Relaxed crystal structures

Zn2SeS (I-42d), relaxed in r2SCAN+rVV10:
{"group": "I-42d", "cell": {"a": 5.504, "c": 10.999}, "sites": [["S", "4a", 0, 0, 0], ["Se", "4b", 0, 0, 0.5], ["Zn", "8d", 0.2334, 0.25, 0.125]]}

Zn2SeS (Pna21), relaxed in r2SCAN+rVV10:
{"group": "Pna2_1", "cell": {"a": 6.726, "b": 7.77, "c": 6.383}, "sites": [["S", "4a", 0.0801, 0.1257, 0], ["Se", "4a", 0.0856, 0.6242, 0.0002], ["Zn", "4a", 0.0756, 0.1176, 0.3651], ["Zn", "4a", 0.092, 0.6325, 0.3827]]}

Zn2SeS (Pca21), relaxed in r2SCAN+rVV10:
{"group": "Pca2_1", "cell": {"a": 6.73, "b": 7.778, "c": 12.736}, "sites": [["S", "4a", 0.9142, 0.8751, 0], ["Se", "4a", 0.9173, 0.3751, -0.0004], ["Se", "4a", 0.2496, 0.8742, 0.2505], ["S", "4a", 0.2505, 0.3755, 0.25], ["Zn", "4a", 0.9097, 0.8672, 0.1834], ["Zn", "4a", 0.9233, 0.3832, 0.1911], ["Zn", "4a", 0.2445, 0.367, 0.4325], ["Zn", "4a", 0.2572, 0.8828, 0.4418]]}

Zn2SeS (P-42c), relaxed in r2SCAN+rVV10:
{"group": "P-42c", "cell": {"a": 5.504, "c": 11.003}, "sites": [["S", "2e", 0, 0, 0], ["S", "2d", 0, 0.5, 0.25], ["Se", "2f", 0.5, 0.5, 0], ["Se", "2b", 0.5, 0, 0.25], ["Zn", "8n", 0.2352, 0.2517, 0.1249]]}
